Relaxed surfaces of Eu2Ag14Pd3 (R-3m)

Miller indices refer to the conventional cell with roughly a = 9.5 Å, c = 14.0 Å. A slab's termination, or an adsorbate's site, needn't be the most stable one. Unless it was free, the lattice is the bulk crystal's, which may come from another functional.

A (01-15) slab (56 Ag, 8 Eu and 12 Pd atoms, net moment 57 μB), relaxed in r2SCAN with the first 29 atoms held:
76
Lattice="9.5171 0 0 4.7585 14.5058 0 0 0 26.5977" pbc="T T F"
Pd 2.379 6.149 11.713
Pd 7.138 6.149 11.713
Ag 6.679 13.401 11.713
Ag 12.355 13.401 11.713
Ag 9.517 4.906 12.342
Ag 2.375 3.482 12.411
Ag 7.142 3.482 12.411
Ag 8.098 11.074 12.503
Ag 10.936 11.074 12.503
Eu 4.759 10.811 12.628
Pd 4.759 2.246 13.037
Ag 4.759 5.151 13.049
Ag 9.517 13.847 13.026
Eu 9.517 8.187 13.446
Ag 3.34 7.924 13.572
Ag 6.178 7.924 13.572
Ag 2.375 1.01 13.663
Ag 7.142 1.01 13.663
Ag 4.759 14.092 13.733
Ag 1.921 5.596 14.361
Ag 7.596 5.596 14.361
Pd 7.138 12.849 14.361
Pd 11.896 12.849 14.361
Ag 9.517 11.606 14.99
Ag 7.142 10.182 15.059
Ag 11.892 10.182 15.059
Ag 3.34 3.269 15.151
Ag 6.178 3.269 15.151
Eu 9.517 3.006 15.276
Ag 9.517 0.51 7.991
Ag 2.215 2.167 8.546
Ag 7.302 2.167 8.546
Ag 4.759 0.801 8.575
Ag 2.823 6.786 9.135
Ag 6.695 6.786 9.135
Pd 7.094 14.01 9.075
Pd 11.94 14.01 9.075
Ag 4.759 12.746 9.717
Ag 8.122 4.441 9.807
Ag 10.912 4.441 9.807
Ag 7.165 11.344 9.867
Ag 11.869 11.344 9.867
Eu 4.759 4.105 10.065
Ag 9.517 7.064 10.304
Ag 9.517 12.932 10.268
Pd 9.517 9.952 10.439
Eu 9.517 1.476 10.947
Ag 3.339 1.207 10.958
Ag 6.178 1.207 10.958
Ag 7.16 8.819 11.046
Ag 11.874 8.819 11.046
Ag 4.759 7.417 11.094
Ag 4.759 6.019 15.618
Pd 4.759 8.966 15.698
Ag 4.759 11.928 15.938
Eu 4.759 0.367 16.032
Ag 1.429 0.077 16.267
Ag 8.088 0.077 16.267
Ag 9.517 6.265 16.324
Ag 7.13 7.691 16.272
Ag 11.904 7.691 16.272
Ag 7.566 12.229 17.002
Ag 11.468 12.229 17.002
Pd 2.435 5.061 17.076
Pd 7.082 5.061 17.076
Ag 2.401 2.384 17.61
Ag 7.116 2.384 17.61
Ag 4.759 3.734 17.553
Eu 9.517 9.583 17.561
Ag 3.32 9.932 17.8
Ag 6.197 9.932 17.8
Pd 9.517 1.494 18.062
Ag 9.517 4.237 18.315
Eu 4.759 6.916 18.502
Ag 8.136 6.88 18.786
Ag 10.898 6.88 18.786
